Relaxed structures: LaSeO3F

A uniaxial stress strained LaSeO3F along [001]. Positive strain is tensile. Indices refer to the conventional cell of the ordered crystal (P-1). The atoms and the rest of the lattice relaxed, so that the only stress is the imposed one.

LaSeO3F (P-1), relaxed in mBEEF (VASP):
{"group": "P-1", "cell": {"a": 4.679, "b": 6.842, "c": 7.397, "alpha": 90.06, "beta": 90.11, "gamma": 96.64}, "sites": [["F", "2i", 0.4586, 0.8444, 0.7503], ["La", "2i", 0.0426, 0.1482, 0.2501], ["O", "2i", 0.0502, 0.4969, 0.2503], ["O", "2i", 0.0799, 0.1825, 0.9211], ["O", "2i", 0.0819, 0.1823, 0.5792], ["Se", "2i", 0.1935, 0.3425, 0.7505]]}

LaSeO3F (P-1), -1.5% uniaxial strain along [001], relaxed in r2SCAN (our DFT code):
{"group": "P-1", "cell": {"a": 4.698, "b": 6.828, "c": 7.293, "alpha": 90.1, "beta": 90.11, "gamma": 98.76}, "sites": [["F", "2i", 0.4542, 0.8426, 0.7505], ["La", "2i", 0.0438, 0.1451, 0.2503], ["O", "2i", 0.0643, 0.5015, 0.2507], ["O", "2i", 0.0849, 0.1872, 0.9224], ["O", "2i", 0.0891, 0.187, 0.5782], ["Se", "2i", 0.1925, 0.3543, 0.751]]}

LaSeO3F (P-1), -1.5% uniaxial strain along [001], relaxed in PBEsol (our DFT code):
{"group": "P-1", "cell": {"a": 4.66, "b": 6.794, "c": 7.263, "alpha": 89.98, "beta": 90.0, "gamma": 80.45}, "sites": [["F", "2i", 0.4508, 0.1626, 0.7501], ["La", "2i", 0.0453, 0.8566, 0.2501], ["O", "2i", 0.08, 0.4982, 0.2502], ["O", "2i", 0.0825, 0.8132, 0.9235], ["O", "2i", 0.0837, 0.8133, 0.5767], ["Se", "2i", 0.1856, 0.6414, 0.7502]]}

LaSeO3F (P-1), -4.5% uniaxial strain along [001], other dimensions held, relaxed in r2SCAN (our DFT code):
{"group": "P-1", "cell": {"a": 4.693, "b": 6.801, "c": 7.071, "alpha": 90.08, "beta": 90.14, "gamma": 98.15}, "sites": [["F", "2i", 0.479, 0.8362, 0.7768], ["La", "2i", 0.015, 0.147, 0.2526], ["O", "2i", 0.0277, 0.5011, 0.2764], ["O", "2i", 0.0654, 0.1893, 0.9217], ["O", "2i", 0.1632, 0.1813, 0.5758], ["Se", "2i", 0.2237, 0.352, 0.7559]]}

LaSeO3F (P-1), -4.5% uniaxial strain along [001], other dimensions held, relaxed in PBEsol (our DFT code):
{"group": "P-1", "cell": {"a": 4.655, "b": 6.766, "c": 7.042, "alpha": 90.18, "beta": 90.31, "gamma": 99.07}, "sites": [["F", "2i", 0.4733, 0.8321, 0.7707], ["La", "2i", 0.0185, 0.144, 0.2526], ["O", "2i", 0.049, 0.5014, 0.2741], ["O", "2i", 0.0672, 0.1901, 0.9242], ["O", "2i", 0.1548, 0.1832, 0.5753], ["Se", "2i", 0.2151, 0.3592, 0.7553]]}
